Relaxed structures: Pm-3m TbHg(100) on R-3m AgScO2(01-12)

8 cells of TbHg(100) on 5 of AgScO2(01-12), with [010] along [20-2-1]; the film is strained by −2.2% and −3.2% in the plane and +3.5% along its normal. The learned potential PET-MAD placed the film on the substrate, for up to three pairs of terminations. DFT then relaxed up to 6 Å on each side of the interface, with the rest of the substrate held and the rest of the film rigid, and the same atoms of each slab alone.

The interface (35 Ag, 32 Hg, 70 O, 35 Sc and 32 Tb atoms), relaxed in r2SCAN+rVV10:
204
Lattice="3.1994 6.4604 0 -12.7975 6.4604 0 0 0 46.08" pbc="T T F"
O -6.4 3.623 6.837
O -3.201 3.623 6.837
O -0.001 3.623 6.837
O -9.599 10.083 6.837
O -6.4 10.083 6.837
Ag -3.2 1.649 7.417
Ag -0.001 1.649 7.417
Sc -7.997 4.682 7.427
Sc -4.798 4.682 7.427
Sc -1.598 4.682 7.427
Sc 1.601 4.682 7.427
Ag -9.599 8.11 7.417
Ag -6.4 8.11 7.417
Ag -3.2 8.11 7.417
Sc -7.997 11.142 7.427
O -9.598 6.079 7.862
O -6.399 6.079 7.862
O -3.199 6.079 7.862
O 0 6.079 7.862
O -9.598 12.54 7.862
O -7.998 4.469 9.441
O -4.799 4.469 9.441
O -1.599 4.469 9.441
O 1.6 4.469 9.441
O -7.998 10.929 9.441
Sc -9.598 5.757 9.946
Sc -6.399 5.757 9.946
Sc -3.2 5.757 9.946
Sc 0 5.757 9.946
Sc -9.598 12.217 9.946
Ag -4.798 2.486 10.023
Ag -1.599 2.486 10.023
Ag -11.197 8.947 10.023
Ag -7.998 8.947 10.023
Ag -4.798 8.947 10.023
O -11.197 6.96 10.558
O -7.997 6.96 10.558
O -4.798 6.96 10.558
O -1.599 6.96 10.558
O 1.601 6.96 10.558
O -9.598 5.272 12.017
O -6.399 5.272 12.017
O -3.199 5.272 12.017
O 0 5.272 12.017
O -9.598 11.732 12.017
Ag -6.399 3.292 12.608
Ag -3.199 3.292 12.608
Ag 0 3.292 12.608
Sc -11.198 6.522 12.608
Sc -7.999 6.522 12.608
Sc -4.799 6.522 12.608
Sc -1.6 6.522 12.608
Sc 1.6 6.522 12.608
Ag -9.598 9.752 12.608
Ag -6.399 9.752 12.608
O 0 1.311 13.199
O -9.598 7.772 13.199
O -6.399 7.772 13.199
O -3.199 7.772 13.199
O 0 7.772 13.199
O -11.198 6.064 14.672
O -7.999 6.064 14.672
O -4.799 6.064 14.672
O -1.6 6.064 14.672
O 1.6 6.064 14.672
Sc 0 0.854 15.263
Ag -7.999 4.084 15.263
Ag -4.799 4.084 15.263
Ag -1.6 4.084 15.263
Ag 1.6 4.084 15.263
Sc -9.598 7.314 15.263
Sc -6.399 7.314 15.263
Sc -3.199 7.314 15.263
Sc 0 7.314 15.263
Ag -7.999 10.544 15.263
O -1.6 2.103 15.854
O -11.198 8.564 15.854
O -7.999 8.564 15.854
O -4.799 8.564 15.854
O -1.6 8.564 15.854
O 0 0.396 17.327
O -9.598 6.856 17.327
O -6.399 6.856 17.327
O -3.199 6.856 17.327
O 0 6.856 17.327
Sc -1.6 1.646 17.918
Ag -9.598 4.876 17.918
Ag -6.399 4.876 17.918
Ag -3.199 4.876 17.918
Ag 0 4.876 17.918
Sc -11.198 8.106 17.918
Sc -7.999 8.106 17.918
Sc -4.799 8.106 17.918
Sc -1.6 8.106 17.918
Ag -9.598 11.336 17.918
O -3.199 2.896 18.509
O 0 2.896 18.509
O -9.598 9.356 18.509
O -6.399 9.356 18.509
O -3.199 9.356 18.509
O -1.622 1.314 20.004
O -11.195 7.747 20.004
O -7.999 7.666 20.024
O -4.792 7.696 19.992
O -1.586 7.693 19.992
Sc -0.026 2.536 20.51
Sc -3.265 2.564 20.533
Ag -11.101 5.766 20.482
Ag 1.539 5.8 20.498
Sc -9.552 8.925 20.536
Sc -6.35 8.871 20.513
Sc -3.214 8.934 20.456
O 1.59 3.787 20.892
O -7.935 10.227 20.937
O -1.594 3.797 21.013
O -4.873 3.717 21.072
O -4.795 10.121 21.133
Ag -7.472 6.135 21.607
Ag -1.959 6.15 21.586
O 0.106 2.435 22.784
Ag -4.524 6.671 22.807
O -9.61 9.106 22.758
Ag -9.538 12.787 22.808
Sc 1.612 3.819 22.89
Sc -8.06 10.338 22.939
O -3.193 2.573 22.96
Sc -1.551 3.637 22.976
Sc -4.761 3.858 22.999
O -6.593 8.999 23.063
Sc -4.927 10.136 23.07
Ag 0.467 6.471 23.241
Ag -9.768 6.57 23.253
O -3.186 9.297 23.503
Ag -6.812 5.94 24.228
Ag -2.074 6.795 24.237
O -1.271 3.167 25.015
O 1.317 3.663 24.971
Tb 0.412 1.659 25.059
O -4.436 3.871 25.147
O -7.966 10.413 25.072
O -5.263 9.958 25.195
Tb -6.893 8.497 25.354
Tb -3.054 2.263 25.753
Tb -3.218 9.514 25.757
Tb -0.348 4.952 25.936
Tb -9.482 5.29 25.924
Tb -4.165 5.833 26.002
Tb -9.787 10.509 26.204
Hg -6.799 5.94 27.442
Hg 1.846 6.554 27.392
Hg -9.458 7.817 27.596
Hg -1.738 7.276 27.703
Hg 0.043 2.693 28.121
Hg -4.957 8.933 28.147
Hg -2.918 4.254 28.174
Hg -7.77 10.562 28.348
Tb -5.523 3.428 29.551
Tb -11.849 6.656 29.587
Tb -0.584 5.169 29.737
Tb -2.361 1.785 29.769
Tb -8.623 5.035 29.788
Tb -3.979 6.626 29.802
Tb -7.245 8.08 29.781
Tb -10.361 9.952 29.829
Hg 0.082 2.608 31.656
Hg -3.117 4.223 31.656
Hg -6.317 5.838 31.656
Hg 1.682 5.838 31.656
Hg -9.516 7.453 31.656
Hg -1.518 7.453 31.656
Hg -4.717 9.068 31.656
Hg -7.916 10.684 31.656
Tb -2.317 1.8 33.567
Tb -5.517 3.416 33.567
Tb -8.716 5.031 33.567
Tb -0.718 5.031 33.567
Tb -11.916 6.646 33.567
Tb -3.917 6.646 33.567
Tb -7.117 8.261 33.567
Tb -10.316 9.876 33.567
Hg 0.084 2.614 35.497
Hg -3.115 4.229 35.497
Hg -6.314 5.844 35.497
Hg 1.684 5.844 35.497
Hg -9.514 7.459 35.497
Hg -1.515 7.459 35.497
Hg -4.715 9.074 35.497
Hg -7.914 10.689 35.497
Tb -2.316 1.797 37.41
Tb -5.516 3.412 37.41
Tb -8.715 5.027 37.41
Tb -0.717 5.027 37.41
Tb -11.914 6.642 37.41
Tb -3.916 6.642 37.41
Tb -7.115 8.257 37.41
Tb -10.315 9.873 37.41
Hg 0.083 2.604 39.15
Hg -3.116 4.219 39.15
Hg -6.316 5.834 39.15
Hg 1.683 5.834 39.15
Hg -9.515 7.449 39.15
Hg -1.517 7.449 39.15
Hg -4.716 9.064 39.15
Hg -7.915 10.679 39.15

The strained slab of Pm-3m TbHg(100) alone (32 Hg and 32 Tb atoms), relaxed in r2SCAN+rVV10:
64
Lattice="3.1994 6.4604 0 -12.7975 6.4604 0 0 0 26.88" pbc="T T F"
Tb -2.238 1.682 6.885
Tb -5.438 3.297 6.889
Tb -8.639 4.912 6.886
Tb -0.64 4.911 6.882
Tb -11.839 6.528 6.887
Tb -3.84 6.528 6.888
Tb -7.04 8.143 6.884
Tb -10.239 9.757 6.886
Hg 0.158 2.495 8.661
Hg -3.037 4.107 8.658
Hg -6.241 5.724 8.659
Hg 1.757 5.721 8.657
Hg -9.438 7.337 8.659
Hg -1.437 7.334 8.658
Hg -4.641 8.954 8.659
Hg -7.838 10.567 8.659
Tb -2.24 1.684 10.647
Tb -5.439 3.298 10.646
Tb -8.639 4.914 10.648
Tb -0.641 4.916 10.648
Tb -11.839 6.529 10.646
Tb -3.84 6.529 10.646
Tb -7.039 8.145 10.647
Tb -10.239 9.759 10.647
Hg 0.159 2.492 12.529
Hg -3.041 4.107 12.529
Hg -6.24 5.723 12.529
Hg 1.758 5.723 12.529
Hg -9.439 7.338 12.529
Hg -1.441 7.338 12.529
Hg -4.64 8.953 12.529
Hg -7.84 10.568 12.529
Tb -2.241 1.685 14.441
Tb -5.44 3.3 14.441
Tb -8.64 4.915 14.441
Tb -0.641 4.915 14.441
Tb -11.839 6.53 14.441
Tb -3.841 6.53 14.441
Tb -7.04 8.145 14.441
Tb -10.239 9.76 14.441
Hg 0.161 2.498 16.371
Hg -3.038 4.113 16.371
Hg -6.238 5.729 16.371
Hg 1.761 5.728 16.371
Hg -9.437 7.344 16.371
Hg -1.439 7.344 16.371
Hg -4.638 8.959 16.371
Hg -7.837 10.574 16.371
Tb -2.24 1.681 18.284
Tb -5.439 3.296 18.284
Tb -8.638 4.912 18.284
Tb -0.64 4.912 18.284
Tb -11.838 6.527 18.284
Tb -3.839 6.527 18.284
Tb -7.038 8.142 18.284
Tb -10.238 9.757 18.284
Hg 0.16 2.488 20.024
Hg -3.04 4.103 20.024
Hg -6.239 5.718 20.024
Hg 1.759 5.718 20.024
Hg -9.438 7.333 20.024
Hg -1.44 7.333 20.024
Hg -4.639 8.949 20.024
Hg -7.839 10.564 20.024
